Relaxed structures: Im-3m Cs(110) on Pnma Ni3B(010)

5 cells of Cs(110) on 6 of Ni3B(010), with [1-10] along [001]; the film is strained by +0.1% and −0.7% in the plane and +0.2% along its normal. The learned potential PET-MAD placed the film on the substrate, for up to three pairs of terminations. DFT then relaxed up to 6 Å on each side of the interface, with the rest of the substrate held and the rest of the film rigid, and the same atoms of each slab alone.

The interface (B48Cs15Ni144), relaxed in r2SCAN+rVV10:
207
Lattice="-8.6554 0 0 -4.3277 -15.4176 0 0 0 36" pbc="T T F"
Ni -12.298 -13.768 6.509
Ni -7.971 -13.768 6.509
Ni -11.513 -11.201 6.509
Ni -7.185 -11.201 6.509
Ni -7.971 -8.629 6.509
Ni -3.643 -8.629 6.509
Ni -7.185 -6.062 6.509
Ni -2.857 -6.062 6.509
Ni -7.971 -3.49 6.509
Ni -3.643 -3.49 6.509
Ni -7.185 -0.923 6.509
Ni -2.857 -0.923 6.509
Ni -10.219 -12.995 7.593
Ni -5.891 -12.995 7.593
Ni -9.261 -10.422 7.594
Ni -4.934 -10.422 7.594
Ni -10.219 -7.855 7.593
Ni -5.891 -7.855 7.593
Ni -9.261 -5.283 7.594
Ni -4.934 -5.283 7.594
Ni -5.891 -2.716 7.593
Ni -1.563 -2.716 7.593
Ni -4.934 -0.144 7.594
Ni -0.606 -0.144 7.594
B -11.1 -14.806 7.667
B -6.772 -14.806 7.667
B -8.383 -12.235 7.668
B -4.055 -12.235 7.668
B -11.1 -9.667 7.667
B -6.772 -9.667 7.667
B -8.383 -7.096 7.668
B -4.055 -7.096 7.668
B -6.772 -4.528 7.667
B -2.444 -4.528 7.667
B -8.383 -1.956 7.668
B -4.055 -1.956 7.668
Ni -12.324 -13.78 8.895
Ni -7.996 -13.78 8.895
Ni -11.483 -11.213 8.896
Ni -7.155 -11.213 8.896
Ni -7.996 -8.641 8.895
Ni -3.668 -8.641 8.895
Ni -7.155 -6.073 8.896
Ni -2.827 -6.073 8.896
Ni -7.996 -3.502 8.895
Ni -3.668 -3.502 8.895
Ni -7.155 -0.934 8.896
Ni -2.827 -0.934 8.896
Ni -10.155 -14.488 9.661
Ni -5.828 -14.488 9.661
Ni -9.323 -11.917 9.661
Ni -4.996 -11.917 9.661
Ni -10.155 -9.348 9.661
Ni -5.828 -9.348 9.661
Ni -9.323 -6.778 9.661
Ni -4.996 -6.778 9.661
Ni -5.828 -4.209 9.661
Ni -1.5 -4.209 9.661
Ni -4.996 -1.638 9.661
Ni -0.668 -1.638 9.661
Ni -12.421 -15.273 10.904
Ni -8.094 -15.273 10.904
B -8.919 -13.45 10.89
B -4.591 -13.45 10.89
Ni -11.383 -12.704 10.904
Ni -7.055 -12.704 10.904
B -10.559 -10.881 10.891
B -6.232 -10.881 10.891
Ni -8.094 -10.134 10.904
Ni -3.766 -10.134 10.904
B -8.919 -8.311 10.89
B -4.591 -8.311 10.89
Ni -7.055 -7.565 10.904
Ni -2.727 -7.565 10.904
B -6.232 -5.742 10.891
B -1.904 -5.742 10.891
Ni -8.094 -4.995 10.904
Ni -3.766 -4.995 10.904
B -8.919 -3.172 10.89
B -4.591 -3.172 10.89
Ni -7.055 -2.426 10.904
Ni -2.727 -2.426 10.904
B -6.232 -0.603 10.891
B -1.904 -0.603 10.891
Ni -10.15 -14.491 12.118
Ni -5.822 -14.491 12.118
Ni -9.325 -11.921 12.118
Ni -4.997 -11.921 12.118
Ni -10.15 -9.352 12.118
Ni -5.822 -9.352 12.118
Ni -9.325 -6.782 12.118
Ni -4.997 -6.782 12.118
Ni -5.822 -4.213 12.118
Ni -1.494 -4.213 12.118
Ni -4.997 -1.643 12.118
Ni -0.669 -1.643 12.118
Ni -12.314 -13.775 12.926
Ni -7.986 -13.775 12.926
Ni -11.489 -11.205 12.926
Ni -7.161 -11.205 12.926
Ni -7.986 -8.635 12.926
Ni -3.658 -8.635 12.926
Ni -7.161 -6.066 12.926
Ni -2.833 -6.066 12.926
Ni -7.986 -3.496 12.926
Ni -3.658 -3.496 12.926
Ni -7.161 -0.927 12.926
Ni -2.833 -0.927 12.926
Ni -10.261 -12.983 14.146
Ni -5.929 -12.99 14.146
Ni -9.214 -10.412 14.143
Ni -4.892 -10.42 14.148
Ni -10.261 -7.842 14.142
Ni -9.215 -5.274 14.142
Ni -1.604 -2.707 14.142
Ni -4.889 -0.137 14.15
Ni -0.562 -0.14 14.143
B -11.085 -14.812 14.153
B -6.763 -14.818 14.155
B -8.389 -12.241 14.152
B -4.058 -12.248 14.154
B -11.086 -9.671 14.153
B -6.76 -9.678 14.153
Ni -5.928 -7.85 14.151
B -8.386 -7.103 14.154
B -4.061 -7.107 14.152
Ni -4.892 -5.279 14.152
B -6.757 -4.536 14.153
B -2.435 -4.535 14.155
Ni -5.929 -2.708 14.153
B -8.384 -1.967 14.154
B -4.063 -1.965 14.152
Ni -12.305 -13.77 15.396
Ni -7.98 -13.763 15.393
Ni -11.501 -11.193 15.394
Ni -7.166 -11.2 15.394
Ni -7.972 -8.625 15.396
Ni -3.657 -8.628 15.392
Ni -7.161 -6.057 15.391
Ni -2.851 -6.058 15.398
Ni -7.969 -3.489 15.399
Ni -3.659 -3.485 15.392
Ni -7.165 -0.916 15.393
Ni -2.849 -0.923 15.4
Ni -10.14 -9.346 16.15
Ni -9.334 -6.782 16.148
Ni -1.489 -4.219 16.146
Ni -0.678 -1.655 16.149
Ni -10.138 -14.482 16.167
Ni -5.815 -14.507 16.154
Ni -9.337 -11.912 16.156
Ni -5.006 -11.934 16.163
Ni -5.814 -9.36 16.172
Ni -5.008 -6.784 16.179
Ni -5.812 -4.209 16.181
Ni -5.012 -1.636 16.178
B -4.616 -13.492 17.411
B -8.905 -13.435 17.403
B -10.594 -10.88 17.38
B -6.178 -10.906 17.438
B -8.87 -8.328 17.368
B -1.953 -5.775 17.362
B -8.88 -3.218 17.365
B -1.908 -0.651 17.387
B -6.204 -0.579 17.441
Ni -12.389 -15.303 17.459
Ni -8.048 -15.255 17.488
Ni -11.445 -12.704 17.481
Ni -7.061 -12.721 17.456
Ni -8.02 -10.155 17.476
Ni -3.769 -10.139 17.462
B -4.65 -8.322 17.454
Ni -7.051 -7.555 17.472
Ni -2.797 -7.603 17.472
B -6.166 -5.736 17.465
Ni -8.026 -5.04 17.465
Ni -3.761 -4.972 17.483
B -4.643 -3.155 17.461
Ni -2.783 -2.464 17.465
Ni -7.077 -2.396 17.492
Ni -9.392 -11.884 18.548
Ni -10.062 -9.35 18.537
Ni -9.413 -6.81 18.532
Ni -1.417 -4.271 18.53
Ni -0.719 -1.725 18.542
Ni -5.807 -14.56 18.56
Ni -10.119 -14.425 18.568
Ni -4.977 -11.966 18.58
Ni -5.862 -9.366 18.596
Ni -4.946 -6.77 18.602
Ni -5.87 -4.171 18.601
Ni -4.981 -1.584 18.59
Cs -7.546 -12.691 20.864
Cs -3.295 -9.673 20.862
Cs -7.502 -6.701 20.863
Cs -3.306 -3.689 20.872
Cs -7.553 -0.455 20.875
Cs -11.249 -12.823 25.102
Cs -6.922 -9.739 25.102
Cs -2.594 -6.656 25.102
Cs -6.922 -3.572 25.102
Cs -2.594 -0.488 25.102
Cs -6.92 -12.824 29.461
Cs -11.248 -9.74 29.461
Cs -6.92 -6.657 29.461
Cs -2.593 -3.573 29.461
Cs -6.92 -0.49 29.461

The strained slab of Im-3m Cs(110) alone (Cs15), relaxed in r2SCAN+rVV10:
15
Lattice="-8.6554 0 0 -4.3277 -15.4176 0 0 0 22.4" pbc="T T F"
Cs -6.832 -12.828 6.838
Cs -11.16 -9.745 6.838
Cs -6.832 -6.661 6.838
Cs -2.505 -3.578 6.838
Cs -6.832 -0.494 6.838
Cs -11.16 -12.828 11.203
Cs -6.832 -9.745 11.203
Cs -2.505 -6.661 11.203
Cs -6.832 -3.578 11.203
Cs -2.505 -0.494 11.203
Cs -6.831 -12.829 15.562
Cs -11.159 -9.746 15.562
Cs -6.831 -6.662 15.562
Cs -2.503 -3.579 15.562
Cs -6.831 -0.495 15.562

The interface (B48Cs15Ni144), relaxed in r2SCAN+rVV10:
207
Lattice="-8.6554 0 0 -4.3277 -15.4176 0 0 0 38.4" pbc="T T F"
Ni -10.099 -14.505 7.486
Ni -5.771 -14.505 7.486
Ni -9.376 -11.934 7.486
Ni -5.048 -11.934 7.486
Ni -10.099 -9.366 7.486
Ni -5.771 -9.366 7.486
Ni -9.376 -6.795 7.486
Ni -5.048 -6.795 7.486
Ni -5.771 -4.227 7.486
Ni -1.444 -4.227 7.486
Ni -5.048 -1.655 7.486
Ni -0.72 -1.655 7.486
Ni -12.272 -13.772 8.064
Ni -7.945 -13.772 8.064
Ni -11.529 -11.202 8.067
Ni -7.202 -11.202 8.067
Ni -7.945 -8.633 8.064
Ni -3.617 -8.633 8.064
Ni -7.202 -6.062 8.067
Ni -2.874 -6.062 8.067
Ni -7.945 -3.494 8.064
Ni -3.617 -3.494 8.064
Ni -7.202 -0.923 8.067
Ni -2.874 -0.923 8.067
B -11.095 -14.829 9.318
B -6.768 -14.829 9.318
B -8.381 -12.261 9.317
B -4.053 -12.261 9.317
B -11.095 -9.69 9.318
B -6.768 -9.69 9.318
B -8.381 -7.122 9.317
B -4.053 -7.122 9.317
B -6.768 -4.551 9.318
B -2.44 -4.551 9.318
B -8.381 -1.983 9.317
B -4.053 -1.983 9.317
Ni -10.277 -12.991 9.372
Ni -5.949 -12.991 9.372
Ni -9.197 -10.421 9.372
Ni -4.869 -10.421 9.372
Ni -10.277 -7.852 9.372
Ni -5.949 -7.852 9.372
Ni -9.197 -5.282 9.372
Ni -4.869 -5.282 9.372
Ni -5.949 -2.712 9.372
Ni -1.621 -2.712 9.372
Ni -4.869 -0.143 9.372
Ni -0.541 -0.143 9.372
Ni -12.322 -13.78 10.57
Ni -7.994 -13.78 10.57
Ni -11.482 -11.211 10.57
Ni -7.154 -11.211 10.57
Ni -7.995 -8.641 10.57
Ni -3.667 -8.641 10.57
Ni -7.154 -6.072 10.57
Ni -2.826 -6.072 10.57
Ni -7.994 -3.502 10.57
Ni -3.667 -3.502 10.57
Ni -7.154 -0.932 10.57
Ni -2.826 -0.932 10.57
Ni -10.157 -14.489 11.372
Ni -5.829 -14.489 11.372
Ni -9.319 -11.919 11.372
Ni -4.991 -11.919 11.372
Ni -10.157 -9.35 11.372
Ni -5.829 -9.35 11.372
Ni -9.319 -6.779 11.372
Ni -4.991 -6.779 11.372
Ni -5.829 -4.211 11.372
Ni -1.501 -4.211 11.372
Ni -4.991 -1.64 11.372
Ni -0.663 -1.64 11.372
Ni -12.418 -15.279 12.595
Ni -8.091 -15.279 12.595
B -8.922 -13.453 12.595
B -4.594 -13.453 12.595
Ni -11.384 -12.71 12.595
Ni -7.056 -12.71 12.595
B -10.553 -10.883 12.595
B -6.225 -10.883 12.595
Ni -8.091 -10.14 12.595
Ni -3.763 -10.14 12.595
B -8.922 -8.313 12.595
B -4.594 -8.313 12.595
Ni -7.056 -7.57 12.595
Ni -2.729 -7.57 12.595
B -6.225 -5.744 12.595
B -1.898 -5.744 12.595
Ni -8.091 -5.001 12.595
Ni -3.763 -5.001 12.595
B -8.922 -3.174 12.595
B -4.594 -3.174 12.595
Ni -7.056 -2.431 12.595
Ni -2.729 -2.431 12.595
B -6.225 -0.605 12.595
B -1.898 -0.605 12.595
Ni -10.15 -14.491 13.826
Ni -5.822 -14.491 13.826
Ni -9.325 -11.921 13.826
Ni -4.997 -11.921 13.826
Ni -10.15 -9.352 13.826
Ni -5.822 -9.352 13.826
Ni -9.325 -6.782 13.826
Ni -4.997 -6.782 13.826
Ni -5.822 -4.213 13.826
Ni -1.494 -4.213 13.826
Ni -4.997 -1.643 13.826
Ni -0.669 -1.643 13.826
Ni -12.312 -13.766 14.623
Ni -7.981 -13.777 14.611
Ni -11.491 -11.196 14.622
Ni -7.166 -11.207 14.614
Ni -7.983 -8.636 14.617
Ni -3.655 -8.627 14.62
Ni -7.163 -6.064 14.622
Ni -2.837 -6.061 14.617
Ni -7.985 -3.491 14.625
Ni -3.654 -3.495 14.613
Ni -7.163 -0.92 14.624
Ni -2.839 -0.928 14.611
B -11.095 -14.796 15.843
B -6.735 -14.812 15.822
B -8.408 -12.243 15.824
B -4.056 -12.225 15.841
B -11.084 -9.655 15.838
B -6.747 -9.674 15.83
B -8.387 -7.102 15.839
B -4.073 -7.087 15.833
B -6.769 -4.528 15.846
B -2.411 -4.524 15.829
B -8.377 -1.953 15.848
B -4.086 -1.961 15.824
Ni -10.261 -12.978 15.898
Ni -5.91 -12.983 15.895
Ni -9.232 -10.412 15.896
Ni -4.893 -10.409 15.897
Ni -10.245 -7.84 15.898
Ni -5.925 -7.843 15.896
Ni -9.215 -5.274 15.897
Ni -4.909 -5.268 15.895
Ni -5.937 -2.705 15.899
Ni -1.583 -2.7 15.893
Ni -4.91 -0.132 15.894
Ni -0.556 -0.132 15.898
Ni -7.992 -13.773 17.039
Ni -7.155 -11.205 17.046
Ni -3.683 -3.492 17.044
Ni -2.821 -0.925 17.035
Ni -12.35 -13.742 17.075
Ni -11.451 -11.174 17.07
Ni -7.994 -8.63 17.058
Ni -3.695 -8.612 17.061
Ni -2.801 -6.053 17.051
Ni -7.145 -6.048 17.074
Ni -8.013 -3.47 17.082
Ni -7.126 -0.893 17.078
Ni -5.839 -14.503 18.004
Ni -10.182 -14.418 18.026
Ni -9.304 -11.934 18.008
Ni -4.967 -11.851 18.025
Ni -5.852 -9.361 18.011
Ni -10.173 -9.286 18.022
Ni -9.287 -6.775 18.023
Ni -4.977 -6.731 18.004
Ni -5.866 -4.172 18.035
Ni -1.515 -4.189 17.992
Ni -4.98 -1.645 18
Ni -0.63 -1.579 18.029
B -8.702 -13.513 18.895
B -6.439 -10.944 18.905
B -8.721 -8.363 18.927
B -4.442 -3.215 18.936
B -2.101 -0.661 18.896
B -4.586 -13.437 19.045
B -10.563 -10.868 19.038
B -4.569 -8.307 19.011
B -6.369 -5.768 18.967
B -1.968 -5.753 18.982
B -8.856 -3.171 19.011
B -6.248 -0.59 19.035
Ni -8.178 -15.334 19.131
Ni -12.353 -15.198 19.08
Ni -6.954 -12.768 19.147
Ni -11.46 -12.627 19.076
Ni -3.69 -10.069 19.071
Ni -6.969 -7.593 19.144
Ni -2.789 -7.527 19.064
Ni -8.139 -4.985 19.12
Ni -3.747 -5.009 19.088
Ni -2.681 -2.471 19.11
Ni -7.081 -2.369 19.095
Ni -8.188 -10.19 19.151
Cs -9.883 -13.299 21.765
Cs -5.364 -10.305 21.778
Cs -9.828 -7.459 21.793
Cs -5.705 -4.05 21.786
Cs -0.901 -0.778 21.767
Cs -5.418 -13.284 26.363
Cs -9.746 -10.2 26.363
Cs -5.418 -7.117 26.363
Cs -9.746 -4.033 26.363
Cs -5.418 -0.95 26.363
Cs -9.745 -13.285 30.721
Cs -5.417 -10.202 30.721
Cs -9.745 -7.118 30.721
Cs -5.417 -4.035 30.721
Cs -1.089 -0.951 30.721

The interface (B48Cs15Ni144), relaxed in r2SCAN+rVV10:
207
Lattice="-8.6554 0 0 -4.3277 -15.4176 0 0 0 36" pbc="T T F"
Ni -10.262 -13.01 6.526
Ni -5.935 -13.01 6.526
Ni -9.217 -10.441 6.523
Ni -4.889 -10.441 6.523
Ni -10.262 -7.871 6.526
Ni -5.935 -7.871 6.526
Ni -9.217 -5.302 6.523
Ni -4.889 -5.302 6.523
Ni -5.935 -2.732 6.526
Ni -1.607 -2.732 6.526
Ni -4.889 -0.163 6.523
Ni -0.561 -0.163 6.523
B -10.988 -14.799 6.671
B -6.66 -14.799 6.671
B -8.49 -12.229 6.67
B -4.162 -12.229 6.67
B -10.988 -9.659 6.671
B -6.66 -9.659 6.671
B -8.49 -7.09 6.67
B -4.162 -7.09 6.67
B -6.66 -4.52 6.671
B -2.333 -4.52 6.671
B -8.49 -1.95 6.67
B -4.162 -1.95 6.67
Ni -12.342 -13.806 7.62
Ni -8.014 -13.806 7.62
Ni -11.466 -11.236 7.62
Ni -7.138 -11.236 7.62
Ni -8.014 -8.666 7.62
Ni -3.686 -8.666 7.62
Ni -7.138 -6.097 7.62
Ni -2.811 -6.097 7.62
Ni -8.014 -3.527 7.62
Ni -3.686 -3.527 7.62
Ni -7.138 -0.958 7.62
Ni -2.811 -0.958 7.62
Ni -10.167 -14.501 8.558
Ni -5.839 -14.501 8.558
Ni -9.313 -11.927 8.558
Ni -4.986 -11.927 8.558
Ni -10.167 -9.361 8.558
Ni -5.839 -9.361 8.558
Ni -9.313 -6.788 8.558
Ni -4.986 -6.788 8.558
Ni -5.839 -4.222 8.558
Ni -1.511 -4.222 8.558
Ni -4.986 -1.649 8.558
Ni -0.658 -1.649 8.558
Ni -12.411 -15.27 9.742
Ni -8.083 -15.27 9.742
Ni -11.393 -12.702 9.74
Ni -7.065 -12.702 9.74
Ni -8.083 -10.13 9.742
Ni -3.756 -10.13 9.742
Ni -7.066 -7.563 9.74
Ni -2.738 -7.563 9.74
Ni -8.084 -4.991 9.742
Ni -3.756 -4.991 9.742
Ni -7.066 -2.423 9.74
Ni -2.738 -2.423 9.74
B -8.911 -13.454 9.771
B -4.584 -13.454 9.771
B -10.569 -10.886 9.775
B -6.241 -10.886 9.775
B -8.911 -8.315 9.771
B -4.584 -8.315 9.771
B -6.241 -5.747 9.775
B -1.913 -5.747 9.775
B -8.911 -3.175 9.771
B -4.584 -3.175 9.771
B -6.241 -0.607 9.775
B -1.913 -0.607 9.775
Ni -10.15 -14.491 10.984
Ni -5.822 -14.491 10.984
Ni -9.325 -11.921 10.984
Ni -4.997 -11.921 10.984
Ni -10.15 -9.352 10.984
Ni -5.822 -9.352 10.984
Ni -9.325 -6.782 10.984
Ni -4.997 -6.782 10.984
Ni -5.822 -4.213 10.984
Ni -1.494 -4.213 10.984
Ni -4.997 -1.643 10.984
Ni -0.669 -1.643 10.984
Ni -12.314 -13.775 11.792
Ni -7.986 -13.775 11.792
Ni -11.489 -11.205 11.792
Ni -7.161 -11.205 11.792
Ni -7.986 -8.635 11.792
Ni -3.658 -8.635 11.792
Ni -7.161 -6.066 11.792
Ni -2.833 -6.066 11.792
Ni -7.986 -3.496 11.792
Ni -3.658 -3.496 11.792
Ni -7.161 -0.927 11.792
Ni -2.833 -0.927 11.792
B -11.085 -14.813 13.023
B -6.758 -14.813 13.023
Ni -10.254 -12.986 13.023
Ni -5.927 -12.986 13.023
B -8.389 -12.243 13.023
B -4.061 -12.243 13.023
Ni -9.22 -10.417 13.023
Ni -4.893 -10.417 13.023
B -11.085 -9.674 13.023
B -6.758 -9.674 13.023
Ni -10.254 -7.847 13.023
Ni -5.927 -7.847 13.023
B -8.389 -7.104 13.023
B -4.061 -7.104 13.023
Ni -9.22 -5.278 13.023
Ni -4.893 -5.278 13.023
B -6.758 -4.535 13.023
B -2.43 -4.535 13.023
Ni -5.927 -2.708 13.023
Ni -1.599 -2.708 13.023
B -8.389 -1.965 13.023
B -4.061 -1.965 13.023
Ni -4.893 -0.138 13.023
Ni -0.565 -0.138 13.023
Ni -12.311 -13.769 14.249
Ni -7.165 -6.064 14.249
Ni -7.982 -3.494 14.248
Ni -7.163 -0.924 14.247
Ni -7.987 -13.771 14.253
Ni -11.489 -11.199 14.25
Ni -7.163 -11.202 14.253
Ni -7.982 -8.635 14.252
Ni -3.659 -8.631 14.252
Ni -2.829 -6.061 14.25
Ni -3.661 -3.491 14.251
Ni -2.831 -0.922 14.252
Ni -10.145 -14.502 15.066
Ni -5.823 -14.489 15.055
Ni -9.325 -11.925 15.062
Ni -5.001 -11.926 15.064
Ni -10.146 -9.351 15.059
Ni -5.819 -9.365 15.067
Ni -9.328 -6.799 15.069
Ni -4.996 -6.777 15.052
Ni -5.818 -4.227 15.068
Ni -1.496 -4.205 15.052
Ni -0.674 -1.659 15.066
Ni -4.996 -1.637 15.055
Ni -12.447 -15.282 16.246
Ni -8.127 -5.004 16.246
Ni -7.024 -2.431 16.245
Ni -8.091 -15.275 16.276
B -8.934 -13.445 16.322
B -4.601 -13.443 16.321
Ni -11.362 -12.706 16.254
Ni -7.047 -12.708 16.273
B -10.536 -10.873 16.322
B -6.217 -10.871 16.331
Ni -8.111 -10.143 16.272
Ni -3.772 -10.136 16.266
B -8.918 -8.298 16.331
B -4.613 -8.308 16.316
Ni -7.024 -7.573 16.251
Ni -2.729 -7.56 16.269
B -6.231 -5.728 16.324
B -1.874 -5.738 16.312
Ni -3.759 -4.992 16.271
B -8.919 -3.159 16.327
B -4.615 -3.171 16.315
Ni -2.732 -2.426 16.275
B -6.223 -0.591 16.326
B -1.881 -0.602 16.313
Ni -10.114 -9.354 17.547
Ni -5.031 -6.79 17.533
Ni -1.462 -4.227 17.536
Ni -5.035 -1.667 17.546
Ni -10.089 -14.511 17.578
Ni -5.784 -14.519 17.55
Ni -9.372 -11.947 17.576
Ni -5.041 -11.937 17.567
Ni -5.758 -9.373 17.594
Ni -9.402 -6.807 17.604
Ni -5.749 -4.241 17.598
Ni -0.737 -1.666 17.592
Ni -7.891 -3.487 18.149
Ni -12.226 -13.78 18.154
Ni -7.922 -13.766 18.202
Ni -11.563 -11.208 18.173
Ni -7.219 -11.199 18.189
Ni -7.905 -8.612 18.169
Ni -3.584 -8.624 18.19
Ni -7.252 -6.054 18.154
Ni -2.907 -6.051 18.201
Ni -3.591 -3.486 18.208
Ni -7.254 -0.922 18.154
Ni -2.897 -0.921 18.209
Cs -5.433 -13.485 20.731
Cs -9.62 -10.169 20.733
Cs -5.388 -6.859 20.74
Cs -9.731 -3.922 20.734
Cs -5.355 -0.896 20.732
Cs -9.067 -13.226 25.134
Cs -4.739 -10.142 25.134
Cs -9.067 -7.059 25.134
Cs -4.739 -3.975 25.134
Cs -0.411 -0.892 25.134
Cs -4.738 -13.227 29.493
Cs -9.065 -10.143 29.493
Cs -4.738 -7.06 29.493
Cs -9.065 -3.977 29.493
Cs -4.738 -0.893 29.493
